Relaxed crystal structures

NaOH (Cmcm), relaxed in HSE06+D3:
{"group": "Cmcm", "cell": {"a": 3.341, "b": 10.668, "c": 3.326}, "sites": [["Na", "4c", 0, 0.1588, 0.25], ["O", "4c", 0, 0.3717, 0.25], ["H", "4c", 0, 0.4614, 0.25]]}

NaSH (R3m), relaxed in HSE06+D3:
{"group": "R3m", "cell": {"a": 4.345, "c": 8.732}, "sites": [["Na", "3a", 0, 0, 0], ["S", "3a", 0, 0, 0.4914], ["H", "3a", 0, 0, 0.6452]]}

Na2O (Fm-3m), relaxed in HSE06+D3:
{"group": "Fm-3m", "cell": {"a": 5.378}, "sites": [["Na", "8c", 0.25, 0.25, 0.25], ["O", "4a", 0, 0, 0]]}

Na9H4F5 (Immm), relaxed in HSE06+D3:
{"group": "Immm", "cell": {"a": 3.245, "b": 29.249, "c": 4.583}, "sites": [["F", "2a", 0, 0, 0], ["H", "4g", 0, 0.1106, 0], ["F", "4g", 0, 0.2226, 0], ["H", "4g", 0, 0.3333, 0], ["F", "4g", 0, 0.4453, 0], ["Na", "2c", 0.5, 0.5, 0], ["Na", "4h", 0, 0.1099, 0.5], ["Na", "4h", 0, 0.2227, 0.5], ["Na", "4h", 0, 0.3326, 0.5], ["Na", "4h", 0, 0.4453, 0.5]]}

Na9H4F5 (C2/m), relaxed in HSE06+D3:
{"group": "C2/m", "cell": {"a": 14.136, "b": 3.245, "c": 9.738, "beta": 103.29}, "sites": [["F", "2a", 0, 0, 0], ["F", "4i", 0.3331, 0, 0.1093], ["F", "4i", 0.3335, 0, 0.7804], ["H", "4i", 0.0003, 0, 0.3315], ["H", "4i", 0.3332, 0, 0.4435], ["Na", "2d", 0, 0.5, 0.5], ["Na", "4i", 0.4999, 0, 0.1641], ["Na", "4i", 0.1667, 0, 0.055], ["Na", "4i", 0.1669, 0, 0.3861], ["Na", "4i", 0.1675, 0, 0.7256]]}

Na9H4F5 (P2/m), relaxed in HSE06+D3:
{"group": "P2/m", "cell": {"a": 14.138, "b": 3.245, "c": 9.738, "beta": 103.29}, "sites": [["H", "1a", 0, 0, 0], ["H", "2n", 0.1667, 0.5, 0.2244], ["H", "2n", 0.1673, 0.5, 0.8872], ["H", "2m", 0.3336, 0, 0.1122], ["H", "1e", 0.5, 0.5, 0], ["F", "2m", -0.0001, 0, 0.3358], ["F", "2n", 0.1669, 0.5, 0.5554], ["F", "2m", 0.3339, 0, 0.4461], ["F", "2m", 0.3334, 0, 0.7754], ["F", "2n", 0.5005, 0.5, 0.3353], ["Na", "2n", -0.0002, 0.5, 0.1697], ["Na", "1f", 0, 0.5, 0.5], ["Na", "2m", 0.1668, 0, 0.056], ["Na", "2m", 0.1669, 0, 0.3914], ["Na", "2m", 0.1668, 0, 0.7195], ["Na", "2n", 0.3345, 0.5, 0.2811], ["Na", "2n", 0.3334, 0.5, 0.6106], ["Na", "2n", 0.3338, 0.5, 0.9421], ["Na", "2m", 0.5007, 0, 0.1698], ["Na", "1g", 0.5, 0, 0.5]]}

Na9H4F5 (Pmmn), relaxed in HSE06+D3:
{"group": "Pmmn", "origin": 2, "cell": {"a": 3.246, "b": 4.583, "c": 29.237}, "sites": [["H", "2a", 0.25, 0.25, 0.0281], ["F", "2a", 0.25, 0.25, 0.9161], ["F", "2a", 0.25, 0.25, 0.1389], ["H", "2a", 0.25, 0.25, 0.8054], ["H", "2a", 0.25, 0.25, 0.251], ["H", "2a", 0.25, 0.25, 0.6926], ["F", "2a", 0.25, 0.25, 0.3631], ["F", "2a", 0.25, 0.25, 0.582], ["F", "2a", 0.25, 0.25, 0.4726], ["Na", "2b", 0.25, 0.75, 0.0287], ["Na", "2b", 0.25, 0.75, 0.9158], ["Na", "2b", 0.25, 0.75, 0.1385], ["Na", "2b", 0.25, 0.75, 0.8058], ["Na", "2b", 0.25, 0.75, 0.251], ["Na", "2b", 0.25, 0.75, 0.6922], ["Na", "2b", 0.25, 0.75, 0.3634], ["Na", "2b", 0.25, 0.75, 0.5822], ["Na", "2b", 0.25, 0.75, 0.4727]]}

NaLiS (P4/nmm), relaxed in HSE06+D3:
{"group": "P4/nmm", "origin": 2, "cell": {"a": 3.897, "c": 6.314}, "sites": [["Li", "2a", 0.75, 0.25, 0], ["Na", "2c", 0.25, 0.25, 0.651], ["S", "2c", 0.25, 0.25, 0.2185]]}
